Crystal record: SrCu3Si (P4/nmm)

This crystal was built from BaAu3Si (P4/nmm; itself a constructed crystal) by replacing Au by Cu, then replacing Ba by Sr.

How was it computed?
r2SCAN: meta-GGA DFT (our DFT code), gave the structure
HSE06: hybrid DFT (our DFT code), relaxed for itself
PBEsol: plane-wave DFT (our DFT code), relaxed for itself
SevenNet-0: machine-learned potential, relaxed for itself

Computing times, on virtual CPUs of a shared AMD EPYC server
Method | k-points | One run
r2SCAN (our DFT code) | 5×5×6 | 57 s on 1 CPU
r2SCAN (VASP) | 5×5×6 | not given
PBEsol (our DFT code) | 5×5×6 | 32 s on 1 CPU
r2SCAN+SOC (our DFT code) | 5×5×6 | 69 s on 2 CPUs
MS-PBEl (VASP) | 5×5×6 | not given
HSE06 (our DFT code) | 5×5×6 | 2.3 min on 6 CPUs
SevenNet-0 | n/a | under 1 s on 1 CPU
One run is the wall time to compute the 10-atom cell from scratch, at fixed geometry with those k-points, plus any analysis of its bands, orbitals and charges, which differs between methods.

A machine-learned potential finds that this structure, once disturbed, distorts and gains at least 11 meV per atom. HSE06 tends to make a metal's bands too wide and its moments too large, so a GGA is often nearer to measurement. The density of states is a broadened average over interpolated bands, and can be 20% or more from the value at the Fermi level itself.

Where are the atoms?
Tetragonal, P4/nmm (No. 129, origin choice 1), with a = 6.041 Å, c = 4.806 Å
Si 2c (0, 1/2, 0.277)
Sr 2a (0, 0, 0)
Cu 2c (1/2, 0, 0.218), 4e (1/4, 1/4, 1/2)

What does the calculation predict?
Method | Formation energy (eV/atom) | Volume per atom (Å³) | Bulk modulus (GPa) | Density of states within 0.4 eV of E_F (states/eV per atom)
r2SCAN | −0.205 | 17.54 | n/a | 0.42
HSE06 | −0.203 | 18.17 | n/a | 0.39
PBEsol | −0.200 | 17.13 | n/a | 0.44
SevenNet-0 | −0.253 | 17.67 | 74 | n/a

It has no band gap in r2SCAN. It has none in HSE06 either.

What is known of its stability?
At 0 K, SevenNet-0 finds a vibration that is very soft or unstable.